Relaxed structures: amorphous SiO2/HfO2 with an oxide layer of 75% Lu and 25% Ta

Each slab has the added oxide between SiO2 below and HfO2 above. Learned potentials melted, quenched and relaxed it. DFT then relaxed only its middle, for up to 12 steps.

A slab (Hf24Lu6O110Si24Ta2), relaxed in r2SCAN:
166
Lattice="10.5 0 0 0 10.5 0 0 0 29" pbc="T T F"
O 4.412 6.795 5.163
O 7.144 5.593 5.264
O 6.762 8.245 5.303
O 9.366 8.758 5.311
O 7.743 0.365 5.497
O 1.712 7.989 5.493
O 9.973 4.476 5.746
O 1.966 5.513 5.699
Si 6.051 6.814 5.678
Si 2.872 6.86 5.884
Si 7.913 9.271 5.892
O 7.751 3.126 6.042
Si 8.308 4.665 6.068
Si 0.274 8.526 6.131
O 5.55 1.588 6.173
Si 7.18 1.645 6.372
Si 0.908 4.649 6.605
O 0.64 10.018 6.622
O 3.124 0.401 6.724
O 1.903 3.441 7.128
Si 4.538 0.977 7.291
O 5.881 6.712 7.29
O 10.245 7.582 7.331
O 8.402 5.485 7.465
O 3.268 7.054 7.462
O 7.734 9.245 7.54
Si 1.796 0.036 7.593
O 4.245 4.676 7.666
O 7.498 1.3 7.95
O 0.429 5.288 8.037
Si 4.544 6.226 8.048
Si 3.195 3.532 8.14
Si 9.655 6.299 8.116
O 5.365 10.351 8.141
O 4.045 2.17 8.249
O 1.057 1.199 8.488
Si 6.973 10.341 8.499
O 2.264 9.379 8.639
O 2.497 3.868 9.59
O 4.613 6.471 9.647
O 9.193 6.514 9.638
Si 1.9 0.254 9.815
O 7.341 9.936 9.994
O 6.751 5.229 10.395
O 3.238 0.712 10.543
Si 8.097 6.072 10.718
Si 5.244 5.621 10.863
O 0.773 0.195 10.954
Si 2.782 4.203 11.132
O 4.425 4.269 11.167
O 7.486 7.484 11.227
Si 7.62 9.076 11.297
O 8.727 1.829 11.514
O 2.103 5.633 11.583
O 9.171 9.294 11.838
O 8.806 5.181 11.87
O 6.044 1.752 12.142
O 2.448 3.073 12.248
O 5.075 6.43 12.268
Hf 10.197 0.849 12.418
Lu 3.994 1.419 12.372
O 6.637 9.583 12.444
Si 7.53 1.881 12.591
O 0.101 7.134 12.693
Si 1.636 6.488 12.884
Si 9.867 8.499 13.127
Si 8.274 4.792 13.337
O 2.522 7.742 13.337
O 7.731 3.25 13.523
O 0.336 9.707 13.608
O 8.214 0.767 13.71
O 3.055 0.18 13.848
O 7.085 5.784 13.754
Si 5.662 6.548 13.754
O 0.221 2.08 13.887
O 1.576 5.415 14.128
O 5.76 8.088 14.21
O 8.704 8.428 14.255
Ta 7.003 9.66 14.335
Lu 2.019 3.262 14.438
O 9.457 4.772 14.389
O 4.126 2.558 14.573
Hf 2.076 9.172 14.678
O 5.805 0.382 14.865
O 4.921 5.992 15.117
Lu 9.177 2.608 15.387
O 0.535 7.748 15.572
Hf 0.201 5.747 15.695
O 3.717 8.882 15.782
Lu 4.026 0.707 15.912
Lu 5.115 3.868 15.903
O 0.549 3.762 16.042
O 7.042 8.756 16.172
O 1.899 0.344 16.251
O 7.449 3.854 16.321
O 3.046 3.984 16.418
Hf 5.199 7.817 16.393
O 8.052 0.958 16.477
O 8.771 6.136 16.494
Lu 9.107 8.312 16.564
Si 7.754 5.101 17.312
O 5.271 2.208 17.485
O 5.266 10.017 17.564
O 0.777 5.739 17.743
O 6.276 5.786 17.655
O 10.307 9.67 17.763
Ta 6.883 0.803 17.898
O 0.139 2.294 17.89
Hf 1.737 3.856 17.88
Hf 1.334 0.491 18.142
O 4.192 7.441 18.077
O 8.629 4.646 18.643
O 2.646 2.104 18.654
O 8.816 7.525 18.656
O 7.687 9.934 18.891
O 7.684 2.108 18.991
O 3.406 4.572 19.012
O 2.663 9.838 19.048
Hf 4.9 5.946 19.326
Hf 10.072 6.084 19.337
Hf 4.502 9.37 19.349
Hf 4.466 2.644 19.392
Hf 9.513 2.631 19.466
Hf 9.466 9.267 19.52
O 0.003 0.719 19.915
O 5.341 0.774 19.855
O 0.398 4.173 19.894
O 5.732 4.168 19.953
O 5.609 7.739 20.045
O 0.414 7.784 20.008
O 4.395 2.484 21.596
O 9.649 2.483 21.572
O 4.394 5.983 21.595
O 9.648 5.981 21.572
O 4.394 9.483 21.596
O 9.647 9.482 21.572
O 1.677 2.476 21.782
O 6.922 2.485 21.78
O 1.676 5.978 21.779
O 6.921 5.983 21.781
O 1.677 9.479 21.782
O 6.919 9.484 21.782
Hf 0.562 0.728 22.06
Hf 5.807 0.734 22.077
Hf 0.562 4.227 22.058
Hf 5.807 4.233 22.078
Hf 0.561 7.728 22.058
Hf 5.807 7.732 22.078
Hf 3.142 2.477 23.179
Hf 8.399 2.482 23.16
Hf 3.141 5.977 23.177
Hf 8.399 5.981 23.16
Hf 3.142 9.477 23.179
Hf 8.398 9.482 23.16
O 9.69 0.732 23.528
O 9.692 4.229 23.528
O 9.691 7.733 23.527
O 1.994 0.727 23.6
O 4.437 0.731 23.552
O 7.251 0.735 23.595
O 1.994 4.227 23.595
O 4.438 4.231 23.554
O 7.253 4.234 23.596
O 1.994 7.727 23.596
O 4.438 7.729 23.553
O 7.252 7.732 23.594

A slab (Hf24Lu6O110Si24Ta2), relaxed in r2SCAN:
166
Lattice="10.5 0 0 0 10.5 0 0 0 29" pbc="T T F"
O 4.008 6.889 5.236
O 0.987 2.714 5.373
O 1.86 5.415 5.362
O 1.375 8.033 5.419
O 0.278 0.039 5.566
O 5.607 4.732 5.606
O 6.736 7.254 5.62
Si 2.464 6.873 5.832
O 9.162 8.438 5.774
Si 5.41 6.345 5.93
O 5.872 1.86 5.957
Si 0.933 4.253 5.995
O 9.908 4.815 6.101
Si 0.179 8.973 6.072
Si 1.073 1.298 6.225
O 6.916 9.828 6.219
O 2.594 0.757 6.446
Si 6.163 3.413 6.423
O 7.766 3.491 6.442
Si 7.649 8.38 6.411
Si 6.219 0.589 6.954
Si 8.824 4.387 7.241
O 1.383 4.031 7.524
O 5.21 6.527 7.528
O 2.664 7.051 7.452
O 4.829 0.07 7.65
O 0.377 8.959 7.671
O 0.527 1.597 7.755
Si 3.307 0.58 7.901
O 5.564 3.476 7.924
O 8.032 5.595 7.921
O 7.77 8.082 8.021
O 7.292 1.156 8.066
Si 3.836 6.4 8.379
O 3.392 2.081 8.524
Si 0.557 3.048 8.503
O 9.531 3.603 8.481
O 3.46 4.846 8.502
Si 4.21 3.451 8.787
O 2.446 10.055 8.864
Si 7.939 6.788 8.963
Si 1.221 9.037 9.032
O 1.443 7.466 9.5
Si 7.188 1.346 9.718
O 4.184 7.124 9.796
O 6.717 6.406 9.928
O 9.263 6.987 9.859
O 1.073 2.854 9.985
O 5.63 1.059 10.151
O 7.704 2.744 10.346
O 4.357 3.549 10.402
O 6.279 8.833 10.369
O 0.186 9.225 10.364
Si 0.136 7.526 10.473
O 8.087 0.215 10.57
Si 5.585 7.366 10.594
Si 7.213 9.601 11.444
Si 4.921 0.485 11.53
Si 0.947 2.522 11.565
O 3.826 9.838 11.575
Si 8.305 3.376 11.761
O 8.454 4.948 11.783
O 0.435 6.746 11.822
O 9.836 2.665 11.938
Si 3.791 3.276 11.887
O 1.231 1.004 12.037
O 2.166 3.47 12.14
O 4.133 1.727 12.248
O 5.611 7.082 12.162
O 8.306 8.79 12.303
O 6.23 10.477 12.403
Lu 9.844 0.098 12.588
O 4.594 4.237 12.891
Lu 7.991 6.585 12.943
O 7.314 2.9 12.973
Lu 2.619 10.1 13.305
O 0.653 9.178 13.409
Hf 0.953 7.22 13.635
O 2.942 7.973 13.747
Lu 4.449 6.277 13.789
O 6.57 5.811 14.246
O 9.93 1.178 14.401
Ta 6.004 3.404 14.365
O 9.697 6.68 14.37
O 5.06 1.91 14.761
O 2.13 5.978 14.865
O 9.775 4.022 15.145
O 4.684 4.622 15.338
O 1.933 2.31 15.421
O 3.048 9.85 15.488
Ta 0.046 2.386 15.653
O 6.99 3.763 15.867
O 4.652 7.092 15.947
Hf 2.859 7.908 16.014
Lu 2.749 4.258 16.102
Hf 9.909 5.761 16.249
Hf 6.284 5.708 16.347
Lu 3.984 1.051 16.42
O 8.083 6.344 16.526
O 0.884 7.411 16.677
O 0.839 4.183 17.055
O 5.86 0.809 17.28
O 10.027 1.579 17.273
O 3.846 3.02 17.556
O 2.842 8.459 18.048
O 2.866 5.483 18.059
O 6.181 8.161 18.188
O 9.361 8.172 18.177
O 6.181 4.897 18.291
O 9.53 5.149 18.314
O 3.2 0.765 18.554
Hf 0.734 8.287 18.636
Hf 6.433 1.181 19.015
Si 3.508 2.234 19.01
Hf 1.014 4.667 18.969
Hf 9.619 1.291 19.193
O 7.889 2.629 19.232
Hf 4.322 4.792 19.17
Hf 4.503 8.442 19.16
O 8.036 10.464 19.241
Hf 7.825 8.359 19.301
Hf 7.992 4.741 19.396
O 0.272 10.084 19.623
O 5.041 2.741 19.682
O 2.595 3.398 19.668
O 0.745 6.603 19.703
O 0.038 3.042 19.76
O 4.805 6.595 19.832
O 5.411 10.08 19.839
O 7.665 6.546 20.025
O 3.988 1.307 21.385
O 9.238 1.311 21.373
O 3.988 4.806 21.385
O 9.242 4.812 21.37
O 3.984 8.314 21.385
O 9.238 8.321 21.37
O 1.27 1.312 21.576
O 6.516 1.309 21.579
O 1.27 4.809 21.572
O 6.516 4.812 21.571
O 1.267 8.313 21.578
O 6.514 8.312 21.572
Hf 0.155 3.059 21.855
Hf 5.403 3.059 21.865
Hf 0.157 6.561 21.854
Hf 5.402 6.561 21.865
Hf 0.154 10.063 21.858
Hf 5.399 10.06 21.868
Hf 2.74 1.308 22.971
Hf 7.993 1.309 22.961
Hf 2.739 4.806 22.969
Hf 7.992 4.812 22.955
Hf 2.738 8.31 22.971
Hf 7.991 8.312 22.957
O 4.036 3.056 23.341
O 9.287 3.062 23.326
O 4.037 6.559 23.341
O 9.289 6.564 23.323
O 4.035 10.059 23.346
O 9.287 10.063 23.334
O 1.592 3.061 23.392
O 6.847 3.064 23.386
O 1.594 6.558 23.387
O 6.848 6.562 23.385
O 1.592 10.061 23.392
O 6.846 10.058 23.39

A slab (Hf24Lu6O110Si24Ta2), relaxed in r2SCAN:
166
Lattice="10.5 0 0 0 10.5 0 0 0 29" pbc="T T F"
O 7.545 0.778 5.164
O 10.329 0.141 5.28
O 1.851 8.677 5.392
O 4.796 1.503 5.508
O 2.401 5.958 5.61
O 2.276 0.732 5.658
O 6.737 3.185 5.676
Si 8.825 0.057 5.893
Si 6.364 1.635 5.921
O 4.416 7.71 5.893
O 8.548 8.969 5.887
Si 2.773 7.508 6.045
Si 1.202 10.078 5.985
O 6.147 5.694 6.088
O 2.776 3.269 6.168
Si 3.366 1.736 6.275
O 0.393 4.509 6.624
Si 2.027 4.667 6.578
Si 6.69 4.343 6.788
O 9.346 6.672 6.829
Si 5.548 6.995 6.849
Si 8.456 7.984 7.153
O 8.212 4.478 7.331
O 8.913 0.657 7.425
Si 9.656 5.201 7.439
O 6.854 7.806 7.361
O 6.475 1.238 7.503
O 2.497 7.604 7.645
O 0.888 9.844 7.576
O 3.584 1.217 7.79
O 5.593 3.934 7.931
O 2.55 5.073 8.066
O 4.798 6.534 8.21
Si 7.773 1.135 8.487
O 9.142 8.653 8.458
Si 3.217 6.475 8.556
Si 0.05 9.358 8.878
O 10.115 5.268 8.987
O 8.284 2.524 9.175
Si 4.024 1.051 9.344
Si 5.348 3.605 9.503
O 7.443 0.159 9.721
O 5.324 1.988 9.683
O 0.808 8.26 9.839
O 10.332 0.134 9.87
O 4.399 10.044 9.85
O 1.197 3.656 10.14
O 3.913 4.076 10.056
O 2.866 6.702 10.097
O 2.833 1.664 10.256
O 6.619 4.178 10.362
Si 0.037 4.717 10.409
Si 7.933 3.242 10.592
Si 2.648 3.218 10.716
Si 1.529 7.223 10.849
O 9.189 4.131 11.162
Si 7.441 0.463 11.324
O 0.557 5.98 11.275
Si 4.805 9.564 11.376
Si 10.246 0.365 11.495
O 5.226 8 11.546
O 7.55 2.075 11.651
O 6.068 10.42 11.934
O 10.357 1.851 12.024
O 8.759 10.275 11.958
O 0.873 9.991 12.198
O 2.638 3.473 12.267
O 2.057 7.774 12.273
O 3.549 9.936 12.316
Si 2.161 9.302 12.823
Ta 5.614 6.994 13.18
O 4.719 5.417 13.426
Lu 10.02 3.02 13.722
O 7.363 6.86 13.765
Lu 3.212 4.036 14.097
O 2.065 9.39 14.409
O 4.923 8.031 14.472
O 1.274 3.161 14.741
O 3.851 2.206 14.938
O 8.979 4.581 14.916
O 6.241 0.086 15.326
O 9.004 2.007 15.331
O 9.658 8.808 15.431
Lu 8.631 6.825 15.48
O 6.475 3.493 15.655
O 0.286 6.456 15.898
Hf 1.078 8.788 15.976
Lu 8.302 10.464 15.985
Hf 5.403 1.78 16.093
Lu 2.168 2.081 16.346
Ta 8.179 3.522 16.317
O 2.413 4.942 16.266
Lu 5.214 8.958 16.323
O 3.045 7.93 16.472
O 0.963 0.253 16.644
Si 0.815 5.152 16.7
O 7.378 8.554 17.045
O 8.069 5.508 17.114
O 4.36 0.305 17.229
O 7.233 1.549 17.22
O 0.173 3.744 17.212
O 4.221 2.914 17.46
Hf 3.025 6.397 17.614
O 1.012 8.68 18.07
O 8.963 10.498 18.105
O 1.132 5.792 18.243
O 4.707 5.647 18.306
O 8.114 3.436 18.376
O 1.838 1.869 18.515
O 4.84 8.565 18.547
Hf 0.607 0.231 18.683
Hf 8.118 8.707 18.981
Hf 7.871 1.58 19.118
Hf 8.114 5.39 19.116
O 9.373 7.071 19.057
Hf 4.619 0.018 19.162
Hf 4.672 3.603 19.215
Hf 0.861 3.418 19.323
O 5.723 1.828 19.447
O 9.989 1.824 19.523
O 6.897 7.101 19.498
O 2.827 7.077 19.584
Hf 0.775 7.536 19.607
Hf 4.943 7.054 19.786
O 6.662 9.998 19.805
O 2.811 4.149 19.859
O 6.316 4.63 19.945
O 2.804 10.161 19.881
O 9.861 4.654 19.953
O 10.034 9.388 19.973
O 1.126 3.166 21.523
O 4.628 3.166 21.52
O 8.13 3.168 21.518
O 1.119 8.417 21.515
O 4.628 8.416 21.515
O 8.139 8.418 21.515
O 1.127 0.445 21.71
O 4.628 0.441 21.711
O 8.13 0.444 21.707
O 1.125 5.692 21.711
O 4.626 5.691 21.712
O 8.127 5.694 21.707
Hf 2.874 4.577 22.005
Hf 6.377 4.577 22.002
Hf 9.875 4.575 22.003
Hf 2.875 9.83 21.998
Hf 6.38 9.829 21.997
Hf 9.878 9.825 22
Hf 1.127 1.91 23.105
Hf 4.628 1.913 23.102
Hf 8.13 1.911 23.1
Hf 1.124 7.164 23.099
Hf 4.627 7.163 23.099
Hf 8.129 7.163 23.098
O 2.877 0.764 23.526
O 6.379 0.764 23.525
O 9.877 0.76 23.528
O 2.877 3.206 23.478
O 6.379 3.205 23.473
O 9.873 3.203 23.477
O 2.875 6.017 23.527
O 6.377 6.016 23.526
O 9.874 6.012 23.527
O 2.873 8.456 23.467
O 6.38 8.456 23.467
O 9.878 8.455 23.478

A slab (Hf24Lu6O110Si24Ta2), relaxed in r2SCAN:
166
Lattice="10.5 0 0 0 10.5 0 0 0 29" pbc="T T F"
O 6.318 6.711 5.138
O 3.939 5.173 5.16
O 8.316 8.392 5.316
O 1.421 1.264 5.391
O 9.181 1.003 5.457
O 1.202 4.577 5.456
O 3.978 0.631 5.592
O 5.67 9.144 5.624
O 0.269 9.429 5.592
O 8.992 4.563 5.654
O 10.44 6.802 5.664
O 6.534 1.057 5.816
Si 5.37 5.598 5.829
Si 6.825 8.054 5.899
Si 0.126 0.5 5.975
O 6.305 4.277 5.986
Si 2.709 4.539 6.048
Si 9.786 8.22 6.022
Si 10.389 5.257 6.137
Si 5.329 0.082 6.267
Si 2.78 1.459 6.261
O 3.137 3.019 6.345
Si 7.97 1.132 6.539
Si 7.769 4.099 6.644
O 8.038 2.604 7.174
O 4.993 6.322 7.23
O 2.613 5.385 7.432
O 7.034 8.044 7.528
O 0.086 0.824 7.587
O 9.595 8.329 7.638
O 8.042 10.459 7.651
O 2.591 0.856 7.761
O 10.423 5.112 7.771
O 5.168 0.045 7.89
O 7.86 4.992 7.994
Si 8.206 8.943 8.216
Si 3.793 6.082 8.273
Si 1.27 0.757 8.688
Si 9.235 4.966 8.863
O 4.593 2.371 9.149
O 3.42 7.314 9.168
Si 5.026 0.798 9.289
O 4.488 4.987 9.431
O 9.588 3.717 9.729
O 1.552 9.978 9.705
O 0.923 1.931 9.786
O 8.158 8.708 9.796
O 6.511 0.719 9.918
O 9.129 6.234 9.892
Si 5.174 3.611 10.016
O 6.775 3.298 10.186
O 4.001 0.084 10.289
O 6.529 6.62 10.33
Si 7.991 7.223 10.494
Si 10.182 2.563 10.641
O 8.898 1.56 10.729
Si 7.302 1.833 10.767
Lu 4.578 6.949 10.852
Si 2.599 10.11 10.967
O 4.679 3.552 11.57
O 3.194 8.729 11.797
O 10.49 3.198 12.112
O 8.183 7.553 12.098
O 2.074 0.523 12.157
O 6.798 1.607 12.284
O 5.607 8.265 12.309
O 3.896 5.885 12.624
O 2.414 3.57 12.711
Si 3.856 4.288 12.73
Si 4.299 9.019 13.01
Si 6.974 7.78 13.143
O 4.577 0.047 13.366
O 7.746 3.673 13.511
Lu 3.017 1.586 13.677
Si 7.466 2.102 13.667
Ta 0.63 4.054 13.733
O 9.936 5.599 13.763
O 8.816 1.238 13.95
O 6.689 6.441 14.011
O 7.215 9.075 14.084
O 4.42 3.932 14.249
O 1.851 5.346 14.522
O 4.184 8.309 14.457
O 10.404 8.602 14.511
O 1.25 2.357 14.648
Hf 9.005 9.905 14.726
Hf 8.122 5.145 14.753
O 6.359 1.821 14.866
Lu 3.84 6.217 14.911
O 9.867 3.848 15.402
Lu 0.467 6.84 15.434
Lu 5.556 10.242 15.397
O 3.853 1.222 15.722
Hf 5.356 3.293 15.998
O 7.033 4.201 16.131
O 8.702 6.854 16.058
O 10.102 0.298 16.207
Hf 0.084 2.198 16.287
O 7.611 10.184 16.293
O 2.532 7.094 16.432
O 4.587 5.242 16.828
O 4.843 9.57 17.47
O 10.488 5.986 17.62
O 1.554 2.23 17.668
O 5.168 2.265 17.729
Lu 3.464 0.858 17.798
O 10.107 8.775 17.82
Ta 8.863 7.09 17.919
Hf 8.747 10.393 17.892
O 9.439 1.876 18.051
Hf 3.397 6.438 18.055
O 7.594 5.915 18.499
O 7.632 8.552 18.482
O 2.441 4.888 18.688
O 1.85 0.09 19.108
O 7.126 0.39 19.076
Hf 5.815 9.201 19.147
Hf 0.466 1.823 19.344
O 2.026 7.377 19.327
Hf 0.745 5.492 19.396
Hf 0.809 8.938 19.442
Hf 6.107 2.055 19.487
Hf 6.105 5.131 19.52
O 4.971 7.124 19.462
O 7.296 3.587 19.636
O 4.667 0.322 19.85
O 9.884 0.089 19.877
O 4.722 3.717 19.925
O 10.386 3.715 19.876
O 9.889 7.165 19.873
O 0.64 1.943 21.521
O 5.89 1.944 21.523
O 5.89 5.449 21.523
O 0.64 5.453 21.519
O 5.891 8.95 21.523
O 0.642 8.95 21.52
O 3.363 1.953 21.717
O 8.612 1.954 21.717
O 3.363 5.453 21.718
O 8.612 5.453 21.715
O 3.363 8.952 21.716
O 8.614 8.951 21.716
Hf 4.479 0.203 22.006
Hf 9.729 0.203 22.004
Hf 4.477 3.703 22.01
Hf 9.726 3.704 22.006
Hf 4.478 7.204 22.007
Hf 9.729 7.203 22.004
Hf 1.892 1.95 23.106
Hf 7.143 1.95 23.108
Hf 1.892 5.452 23.105
Hf 7.143 5.452 23.108
Hf 1.892 8.951 23.105
Hf 7.144 8.951 23.107
O 0.599 0.202 23.477
O 3.04 0.202 23.53
O 5.85 0.203 23.479
O 8.291 0.202 23.53
O 0.6 3.704 23.475
O 3.04 3.702 23.533
O 5.85 3.702 23.481
O 8.291 3.704 23.533
O 0.599 7.204 23.477
O 3.04 7.202 23.531
O 5.85 7.206 23.479
O 8.292 7.2 23.532

A slab (Hf24Lu6O110Si24Ta2), relaxed in r2SCAN:
166
Lattice="10.5 0 0 0 10.5 0 0 0 29" pbc="T T F"
O 1.486 5.811 5.064
O 2.027 2.975 5.32
O 1.448 0.438 5.358
O 0.643 8.482 5.42
O 9.312 0.175 5.738
O 3.98 1.221 5.735
O 10.128 4.132 5.817
Si 1.259 4.335 5.777
O 6.756 0.891 5.901
Si 1.515 7.2 5.973
O 5.111 9.277 5.981
Si 0.287 9.986 5.98
Si 2.407 1.551 6.053
O 3.102 7.544 6.187
Si 5.26 0.381 6.306
Si 8.188 0.898 6.713
Si 4.492 8.036 6.865
O 8.543 2.497 7.039
O 7.865 5.227 6.993
Si 9.067 4.085 7.072
O 5.612 6.841 7.06
O 1.867 4.511 7.28
O 0.76 6.857 7.379
O 0.387 9.993 7.603
O 2.063 1.444 7.684
O 5.217 0.581 7.906
Si 6.961 6.324 7.859
O 8.077 10.421 8.058
Si 0.943 5.465 8.2
O 10.018 4.666 8.323
O 7.754 7.709 8.292
O 4.125 8.691 8.321
Si 0.948 0.635 8.604
Si 7.82 9.153 9.021
Si 4.861 9.972 9.015
O 6.346 5.597 9.171
O 10.397 1.694 9.289
O 1.694 5.566 9.601
O 6.311 9.401 9.626
O 1.278 10.205 9.884
O 9.128 9.157 10.011
O 4.149 0.328 10.2
Lu 4.86 5.049 10.435
O 4.765 3.023 10.489
O 1.074 7.918 10.494
Si 0.123 9.266 10.741
Si 10.407 1.743 10.915
Si 1.676 6.511 10.917
Si 4.671 1.569 11.189
O 1.247 2.49 11.419
O 3.232 6.355 11.396
O 7.756 7.196 11.444
O 9.168 2.607 11.463
O 10.32 0.277 11.686
O 5.963 1.058 11.973
O 0.764 5.848 12.079
O 10.061 8.499 12.296
O 3.55 1.781 12.403
O 7.866 4.543 12.439
O 5.676 5.815 12.433
Si 7.278 6.014 12.505
Si 8.534 8.115 12.565
Si 2.141 2.436 12.762
Si 8.889 3.359 12.856
O 2.315 4.027 13.24
O 4.491 8.519 13.159
Si 0.964 4.989 13.437
O 1.926 9.246 13.354
O 7.94 9.36 13.401
Lu 3.888 6.499 13.452
O 10.184 4.029 13.555
Lu 5.96 10.264 13.582
O 8.079 6.872 13.729
Lu 0.21 10.181 13.833
O 1.482 1.6 14
O 8.352 2.347 13.985
Si 3.317 9.171 14.101
O 3.963 0.032 14.639
O 1.231 5.947 14.679
O 10.001 8.692 15.24
O 6.416 0.901 15.341
O 3.151 7.999 15.263
O 4.546 5.762 15.381
Hf 8.091 8.241 15.517
O 6.172 8.861 15.468
Lu 2.975 1.51 15.749
Hf 7.58 2.477 15.812
O 6.237 3.849 15.904
O 3.61 3.411 16.255
Si 4.805 4.429 16.308
Lu 0.354 6.921 16.4
O 1.556 0.157 16.503
O 8.509 6.642 16.557
O 9.039 3.528 16.783
Hf 3.912 7.107 16.878
Hf 6.142 10.209 17.044
O 4.333 0.746 17.424
O 7.479 1.256 17.479
O 2.249 6.278 17.521
O 7.892 8.966 17.471
O 4.851 5.235 17.779
O 5.549 8.022 17.828
O 0.558 8.672 17.889
O 10.367 5.614 18.146
O 3.27 8.694 18.09
Ta 1.943 10.045 18.197
Hf 7.412 7.026 18.364
Ta 9.302 4.072 18.526
O 9.69 1.928 18.649
O 7.562 4.993 18.637
O 2.259 1.544 18.724
O 5.963 0.005 19.28
Hf 7.684 1.415 19.434
Hf 4.324 1.517 19.356
O 5.996 2.761 19.376
Hf 1.645 5.699 19.401
O 0.69 3.846 19.636
Hf 5.422 4.741 19.713
Hf 4.661 8.436 19.677
Hf 10.021 8.675 19.655
O 0.819 10.301 19.804
Hf 0.641 1.87 19.918
O 5.988 6.741 19.872
O 8.57 7.319 19.903
O 3.675 3.541 20.046
O 3.433 6.789 20.058
O 0.785 7.185 20.138
O 3.499 10.235 20.096
O 8.456 3.249 20.173
O 8.657 10.313 20.155
O 4.72 1.627 21.746
O 9.967 1.636 21.734
O 4.724 5.129 21.744
O 9.969 5.134 21.738
O 4.724 8.621 21.749
O 9.971 8.631 21.738
O 2.193 1.622 21.93
O 7.439 1.637 21.938
O 2.194 5.121 21.932
O 7.442 5.139 21.943
O 2.198 8.62 21.937
O 7.442 8.633 21.941
Hf 3.31 3.373 22.223
Hf 8.555 3.386 22.223
Hf 3.312 6.87 22.227
Hf 8.557 6.885 22.227
Hf 3.31 10.373 22.228
Hf 8.555 10.386 22.221
Hf 0.72 1.624 23.318
Hf 5.971 1.632 23.331
Hf 0.721 5.122 23.321
Hf 5.971 5.132 23.334
Hf 0.722 8.622 23.322
Hf 5.973 8.629 23.336
O 1.869 3.37 23.745
O 4.677 3.381 23.701
O 9.928 3.382 23.694
O 1.866 6.869 23.746
O 4.674 6.873 23.709
O 9.925 6.88 23.7
O 1.865 10.372 23.745
O 4.674 10.379 23.707
O 9.924 10.385 23.692
O 7.12 3.383 23.753
O 7.119 6.885 23.759
O 7.117 10.383 23.751
